Relaxed structures from a DFT study of these cases:
- ethanol adsorbed on hydroxylated monoclinic ZrO2(-111), with 4.5 bridging OH per nm²
- the reaction OH* + EtOH → OEt* + H2O (EtOH = ethanol) on hydroxylated monoclinic ZrO2(-111), with 4.5 bridging OH per nm²
- the reaction EtOH → OEt* + H* (by O-H scission; EtOH = ethanol) on hydroxylated monoclinic ZrO2(-111), with 4.5 bridging OH per nm²

They can include metastable forms and reference structures, such as a clean host or a free molecule. Learned potentials proposed many of the starting structures, and made any amorphous part.

A slab (H12O78Zr36), relaxed in r2SCAN+rVV10 with the first 45 atoms held:
126
Lattice="11.9703 0 0 -4.9808 11.1149 0 0 0 30" pbc="T T F"
H 0.136 2.003 6.001
H 6.455 5.707 6.001
H 0.808 9.414 6
H 7.439 2.71 6.131
H 1.79 6.416 6.131
H -3.862 10.115 6.135
O -0.314 2.757 6.399
O 6.005 6.461 6.4
O 0.357 10.167 6.4
O 7.946 3.331 6.665
O 2.297 7.037 6.664
O -3.355 10.739 6.665
O 10.665 0.424 7.316
O 5.014 4.129 7.315
O -0.636 7.834 7.316
O 4.15 0.677 7.63
O 8.146 0.699 7.563
Zr 9.684 2.355 7.648
O -1.501 4.382 7.631
O 2.496 4.404 7.561
Zr 4.033 6.059 7.648
O -3.154 8.109 7.562
O 4.819 8.087 7.63
Zr -1.617 9.764 7.648
Zr 3.741 2.632 8.046
Zr -1.91 6.337 8.046
Zr 4.411 10.042 8.046
Zr 6.226 0.108 8.101
Zr 0.575 3.813 8.1
Zr 6.894 7.518 8.101
O 1.75 2.014 8.175
O 8.07 5.719 8.178
O 2.42 9.424 8.178
Zr 0.501 0.4 8.405
Zr 6.821 4.106 8.405
Zr 1.17 7.811 8.405
O 5.89 2.14 8.743
O 0.24 5.845 8.743
O 6.559 9.55 8.743
O -0.659 2.231 9.026
O 5.661 5.936 9.027
O 0.01 9.641 9.027
O 8.57 3.07 9.241
O 2.919 6.775 9.241
O -2.731 10.48 9.24
O 3.788 3.014 9.979
O -1.862 6.699 10.001
O 4.476 10.427 9.989
O 6.677 0.18 10.302
O 1.027 3.906 10.307
O 7.359 7.594 10.336
O 0.245 0.308 10.541
O 6.567 4.03 10.541
O 0.91 7.724 10.547
Zr 5.558 2.03 10.841
Zr -0.097 5.734 10.848
Zr 6.23 9.441 10.86
O 4.25 0.464 11.043
O -1.408 4.165 11.045
O 4.922 7.882 11.028
Zr -0.268 2.327 11.126
Zr 6.039 6.04 11.179
Zr 0.391 9.741 11.169
Zr 8.61 3.538 11.286
Zr 2.967 7.275 11.26
Zr -2.676 10.953 11.257
O 9.761 1.728 11.44
O 4.082 5.455 11.399
O -1.572 9.121 11.403
Zr 8.424 0.164 11.571
Zr 2.777 3.882 11.574
Zr -2.877 7.552 11.614
O 1.792 1.87 11.864
O 8.096 5.548 11.935
O 2.457 9.299 11.885
O 7.295 1.984 12.055
O 1.648 5.71 12.114
O -3.999 9.396 12.129
O 4.558 2.981 12.403
O -1.103 6.586 12.47
O 5.229 10.319 12.459
O -0.179 2.858 13.142
O 6.082 6.497 13.214
O 0.416 10.136 13.187
O 3.328 7.385 13.396
O -2.311 11.068 13.395
O 8.924 3.597 13.489
O 8.141 0.07 13.669
O 2.442 3.749 13.676
O -3.219 7.433 13.727
Zr 1.568 1.767 14.014
Zr 2.169 9.204 14.041
Zr 7.817 5.451 14.081
O 0.248 0.215 14.244
Zr 2.144 5.81 14.323
O 0.938 7.59 14.347
Zr -3.553 9.494 14.33
Zr 7.666 1.991 14.411
Zr 4.569 3.254 14.361
Zr -1.063 6.952 14.415
Zr 5.254 10.734 14.403
O 5.667 1.419 14.454
O 6.594 3.841 14.512
Zr -1.23 3.55 14.659
O 0.209 5.19 14.842
O 4.173 5.242 14.762
Zr 4.963 7.28 14.795
O -1.479 8.903 14.811
Zr -0.684 10.948 14.778
O 6.487 8.957 14.853
O 9.815 1.662 15.007
O -2.33 5.383 15.147
O 3.999 9.21 15.103
O 3.295 1.788 15.161
O 0.431 2.577 15.734
O 1.105 10.124 15.733
O 6.692 6.338 15.772
O 3.055 6.874 16.036
O -2.68 10.553 16.018
H 1.625 10.863 16.128
H 0.957 3.201 16.245
H 1.856 0.19 16.424
O 7.473 1.395 16.357
H 7.199 6.908 16.357
H 2.613 7.627 16.445
H 8.297 1.356 16.851

A slab (C2H16O78Zr36), relaxed in r2SCAN+rVV10 with the first 45 atoms held:
132
Lattice="11.9703 0 0 -4.9808 11.1149 0 0 0 30" pbc="T T F"
H 0.136 2.003 6.001
H 6.455 5.707 6.001
H 0.808 9.414 6
H 7.439 2.711 6.131
H 1.79 6.416 6.131
H -3.862 10.115 6.135
O -0.314 2.757 6.399
O 6.005 6.461 6.4
O 0.357 10.167 6.4
O 7.946 3.331 6.665
O 2.297 7.037 6.664
O -3.355 10.739 6.665
O 10.665 0.424 7.316
O 5.014 4.129 7.315
O -0.636 7.834 7.316
O 4.149 0.677 7.63
O 8.146 0.699 7.563
Zr 9.684 2.355 7.648
O -1.501 4.382 7.631
O 2.496 4.404 7.561
Zr 4.033 6.059 7.648
O -3.155 8.109 7.562
O 4.819 8.087 7.63
Zr -1.617 9.764 7.648
Zr 3.741 2.632 8.046
Zr -1.91 6.337 8.046
Zr 4.411 10.042 8.046
Zr 6.226 0.108 8.101
Zr 0.575 3.813 8.1
Zr 6.894 7.518 8.101
O 1.751 2.014 8.175
O 8.07 5.719 8.178
O 2.42 9.424 8.178
Zr 0.501 0.4 8.405
Zr 6.821 4.106 8.405
Zr 1.17 7.811 8.405
O 5.89 2.14 8.743
O 0.24 5.845 8.743
O 6.559 9.55 8.743
O -0.659 2.231 9.026
O 5.661 5.936 9.027
O 0.01 9.641 9.027
O 8.57 3.07 9.241
O 2.919 6.775 9.241
O -2.731 10.48 9.241
O 3.794 3.007 9.996
O -1.847 6.73 9.991
O 4.464 10.433 9.977
O 6.679 0.2 10.307
O 1.039 3.897 10.33
O 7.352 7.591 10.306
O 0.245 0.324 10.543
O 6.564 4.023 10.547
O 0.911 7.72 10.541
Zr 5.555 2.03 10.848
Zr 6.232 9.438 10.839
Zr -0.093 5.739 10.857
O 4.242 0.462 11.025
O -1.403 4.176 11.009
O 4.918 7.869 11.019
Zr 0.397 9.741 11.131
Zr -0.278 2.34 11.179
Zr 6.042 6.042 11.171
Zr 8.621 3.567 11.258
Zr 2.975 7.252 11.256
Zr -2.69 10.955 11.28
O 9.742 1.74 11.42
O 4.088 5.421 11.415
O -1.541 9.141 11.447
Zr 8.426 0.169 11.57
Zr 2.774 3.855 11.603
Zr -2.877 7.577 11.586
O 1.782 1.858 11.913
O 8.108 5.594 11.887
O 2.456 9.28 11.861
O 7.304 2.003 12.107
O 1.654 5.696 12.123
O -4.003 9.395 12.061
O 5.192 10.313 12.409
O 4.543 2.874 12.462
O -1.102 6.606 12.46
O 0.5 10.295 13.145
O -0.221 2.857 13.199
O 6.091 6.491 13.195
O 8.995 3.684 13.393
O 3.355 7.367 13.392
O -2.333 11.038 13.47
O 8.101 0.053 13.677
O 2.445 3.74 13.715
O -3.173 7.487 13.705
Zr 7.845 5.494 14.029
Zr 2.239 9.182 14.008
Zr 1.518 1.768 14.055
O 0.243 0.182 14.231
O 0.933 7.619 14.227
Zr 7.795 2.106 14.317
O 6.592 3.887 14.287
Zr 2.106 5.792 14.33
Zr 4.597 3.255 14.404
Zr -1.056 7.029 14.402
Zr -3.588 9.477 14.392
Zr 5.245 10.676 14.352
O 6.395 8.861 14.661
Zr -0.557 10.962 14.678
O 9.834 1.54 14.773
Zr -1.342 3.576 14.786
O 4.181 5.207 14.806
Zr 4.969 7.257 14.776
O 5.871 1.494 14.855
O 0.185 5.246 14.874
O -1.449 9.038 14.925
O 3.334 1.696 15.141
O -2.316 5.501 15.112
O 3.967 9.191 15.145
O 1.112 9.981 15.736
O 0.375 2.588 15.76
O 6.73 6.312 15.762
O 8.68 3.169 16.028
O 2.985 6.853 16.02
H 1.64 10.6 16.25
H 7.249 6.921 16.299
O -3.552 9.895 16.347
H 0.888 3.127 16.37
H 8.229 3.918 16.433
H 2.538 7.607 16.419
H 6.689 10.981 16.701
C -4.498 10.408 17.237
H 6.26 8.633 17.431
H 0.968 0.026 17.895
C 6.831 9.312 18.069
H 7.598 8.737 18.593
H 6.146 9.733 18.808

A slab (C2H16O78Zr36), relaxed in r2SCAN+rVV10 with the first 45 atoms held:
132
Lattice="11.9703 0 0 -4.9808 11.1149 0 0 0 30" pbc="T T F"
H 0.136 2.003 6.001
H 6.455 5.707 6.001
H 0.808 9.414 6
H 7.439 2.71 6.131
H 1.79 6.416 6.131
H -3.862 10.115 6.135
O -0.314 2.757 6.399
O 6.005 6.461 6.4
O 0.357 10.167 6.4
O 7.946 3.331 6.665
O 2.297 7.037 6.664
O -3.355 10.739 6.665
O 10.665 0.424 7.316
O 5.014 4.129 7.315
O -0.636 7.834 7.316
O 4.15 0.677 7.63
O 8.146 0.699 7.563
Zr 9.684 2.355 7.648
O -1.501 4.382 7.631
O 2.496 4.404 7.561
Zr 4.033 6.059 7.648
O -3.154 8.109 7.562
O 4.819 8.087 7.63
Zr -1.617 9.764 7.648
Zr 3.741 2.632 8.046
Zr -1.91 6.337 8.046
Zr 4.411 10.042 8.046
Zr 6.226 0.108 8.101
Zr 0.575 3.813 8.1
Zr 6.894 7.518 8.101
O 1.75 2.014 8.175
O 8.07 5.719 8.178
O 2.42 9.424 8.178
Zr 0.501 0.4 8.405
Zr 6.821 4.106 8.405
Zr 1.17 7.811 8.405
O 5.89 2.14 8.743
O 0.24 5.845 8.743
O 6.559 9.55 8.743
O -0.659 2.231 9.026
O 5.661 5.936 9.027
O 0.01 9.641 9.027
O 8.57 3.07 9.241
O 2.919 6.775 9.241
O -2.731 10.48 9.241
O 3.795 3.008 9.995
O -1.847 6.73 9.99
O 4.464 10.434 9.977
O 6.68 0.2 10.308
O 1.039 3.897 10.328
O 7.351 7.592 10.306
O 0.244 0.323 10.544
O 6.564 4.023 10.547
O 0.911 7.72 10.541
Zr 5.556 2.031 10.848
Zr 6.232 9.438 10.84
Zr -0.092 5.738 10.856
O 4.242 0.462 11.023
O -1.403 4.176 11.008
O 4.918 7.869 11.017
Zr 0.396 9.742 11.132
Zr -0.279 2.34 11.178
Zr 6.041 6.043 11.171
Zr 8.621 3.566 11.259
Zr 2.974 7.253 11.256
Zr -2.69 10.956 11.278
O 9.743 1.739 11.421
O 4.089 5.422 11.415
O -1.541 9.141 11.447
Zr 8.426 0.169 11.572
Zr 2.775 3.856 11.602
Zr -2.877 7.577 11.586
O 1.782 1.86 11.91
O 8.107 5.594 11.887
O 2.455 9.281 11.862
O 7.304 2.003 12.108
O 1.654 5.696 12.122
O -4.003 9.395 12.06
O 5.191 10.307 12.413
O 4.543 2.874 12.461
O -1.103 6.604 12.459
O 0.5 10.297 13.146
O -0.22 2.86 13.197
O 6.092 6.498 13.195
O 8.995 3.683 13.392
O 3.355 7.367 13.391
O -2.33 11.042 13.466
O 8.101 0.054 13.678
O 2.446 3.741 13.714
O -3.174 7.486 13.705
Zr 7.845 5.495 14.029
Zr 2.238 9.182 14.008
Zr 1.519 1.769 14.052
O 0.242 0.183 14.217
O 0.933 7.618 14.225
Zr 7.794 2.106 14.318
O 6.591 3.889 14.287
Zr 2.107 5.792 14.329
Zr 4.597 3.255 14.403
Zr -1.055 7.028 14.4
Zr -3.585 9.48 14.385
Zr 5.247 10.677 14.355
O 6.402 8.864 14.686
Zr -0.56 10.961 14.681
O 9.836 1.54 14.773
Zr -1.342 3.577 14.785
O 4.182 5.209 14.807
Zr 4.969 7.258 14.779
O 5.87 1.496 14.855
O 0.186 5.245 14.874
O -1.446 9.035 14.915
O 3.333 1.698 15.141
O -2.317 5.5 15.112
O 3.965 9.191 15.142
O 1.108 9.98 15.737
O 0.376 2.587 15.758
O 6.728 6.312 15.765
O 8.68 3.167 16.028
O 2.983 6.853 16.019
H 7.248 6.935 16.285
O -3.517 9.935 16.328
H 1.637 10.599 16.25
H 0.885 3.13 16.368
H 8.228 3.916 16.434
H 2.533 7.607 16.418
H 11.784 0.019 16.681
C -4.444 10.489 17.217
H 6.952 9.685 17.7
H 1.799 1.02 17.771
C 1.24 0.22 18.262
H -3.038 10.726 18.833
H 0.521 0.669 18.95

A slab (C2H18O79Zr36), relaxed in r2SCAN+rVV10 with the first 45 atoms held:
135
Lattice="11.9703 0 0 -4.9808 11.1149 0 0 0 30" pbc="T T F"
H 0.136 2.003 6.001
H 6.455 5.707 6.001
H 0.808 9.414 6
H 7.439 2.71 6.131
H 1.79 6.416 6.131
H -3.862 10.115 6.135
O -0.314 2.757 6.399
O 6.005 6.461 6.4
O 0.357 10.167 6.4
O 7.946 3.331 6.665
O 2.297 7.037 6.664
O -3.355 10.739 6.665
O 10.665 0.424 7.316
O 5.014 4.129 7.315
O -0.636 7.834 7.316
O 4.15 0.677 7.63
O 8.146 0.699 7.563
Zr 9.684 2.355 7.648
O -1.501 4.382 7.631
O 2.496 4.404 7.561
Zr 4.033 6.059 7.648
O -3.154 8.109 7.562
O 4.819 8.087 7.63
Zr -1.617 9.764 7.648
Zr 3.741 2.632 8.046
Zr -1.91 6.337 8.046
Zr 4.411 10.042 8.046
Zr 6.226 0.108 8.101
Zr 0.575 3.813 8.1
Zr 6.894 7.518 8.101
O 1.75 2.014 8.175
O 8.07 5.719 8.178
O 2.42 9.424 8.178
Zr 0.501 0.4 8.405
Zr 6.821 4.106 8.405
Zr 1.17 7.811 8.405
O 5.89 2.14 8.743
O 0.24 5.845 8.743
O 6.559 9.55 8.743
O -0.659 2.231 9.026
O 5.661 5.936 9.027
O 0.01 9.641 9.027
O 8.57 3.07 9.241
O 2.919 6.775 9.241
O -2.731 10.48 9.24
O 3.8 3.019 9.981
O -1.86 6.701 9.993
O 4.471 10.424 9.986
O 6.684 0.191 10.31
O 1.025 3.905 10.318
O 7.357 7.599 10.325
O 0.239 0.312 10.546
O 6.568 4.022 10.546
O 0.907 7.722 10.542
Zr 5.559 2.031 10.837
Zr -0.092 5.739 10.847
Zr 6.232 9.441 10.852
O 4.25 0.462 11.016
O 4.918 7.876 11.012
O -1.404 4.165 11.058
Zr -0.274 2.336 11.182
Zr 6.039 6.042 11.176
Zr 0.384 9.745 11.167
Zr 8.624 3.548 11.28
Zr 2.97 7.265 11.255
Zr -2.681 10.963 11.254
O 9.741 1.727 11.435
O 4.092 5.437 11.414
O -1.566 9.131 11.405
Zr 8.425 0.152 11.567
Zr 2.774 3.87 11.573
Zr -2.877 7.567 11.593
O 1.802 1.873 11.85
O 8.102 5.56 11.91
O 2.446 9.283 11.873
O 7.298 1.993 12.096
O 1.654 5.708 12.109
O -4.002 9.406 12.114
O 4.544 2.902 12.421
O -1.105 6.603 12.445
O 5.207 10.302 12.445
O -0.195 2.778 13.205
O 6.087 6.54 13.199
O 0.43 10.201 13.191
O 3.341 7.375 13.392
O -2.308 11.064 13.388
O 8.969 3.634 13.511
O 8.083 0.04 13.661
O 2.453 3.755 13.67
O -3.218 7.465 13.689
Zr 1.549 1.765 14.001
Zr 7.832 5.479 14.045
Zr 2.183 9.184 14.018
O 0.251 0.179 14.251
Zr 7.725 2.029 14.299
O 6.581 3.869 14.304
Zr 2.138 5.798 14.314
O 0.939 7.585 14.287
Zr -3.556 9.497 14.329
Zr 4.587 3.261 14.361
Zr -1.065 6.977 14.386
Zr 5.248 10.713 14.387
O 5.781 1.446 14.743
Zr -1.243 3.615 14.835
O 0.203 5.202 14.831
O 4.183 5.228 14.787
Zr 4.97 7.273 14.789
O -1.479 8.922 14.809
Zr -0.691 10.952 14.779
O 9.739 1.545 14.899
O 6.492 8.919 14.873
O 3.326 1.77 15.124
O -2.344 5.481 15.109
O 3.986 9.199 15.11
O 0.524 2.533 15.732
O 6.693 6.296 15.77
O 1.065 9.994 15.762
O 3.027 6.862 16.028
O -2.665 10.567 16.022
H 1.017 3.087 16.343
H 7.216 6.892 16.317
H 1.59 10.622 16.27
H 1.868 0.219 16.398
H 2.572 7.615 16.423
O 7.833 2.515 16.469
H 8.792 2.892 16.721
O 10.129 3.418 16.85
H 6.67 4.161 16.965
H 5.897 2.565 17.09
H 10.603 2.67 17.229
C 6.819 3.124 17.284
C 7.197 3.048 18.746
H 8.128 3.588 18.927
H 7.327 2.012 19.064
H 6.414 3.502 19.357
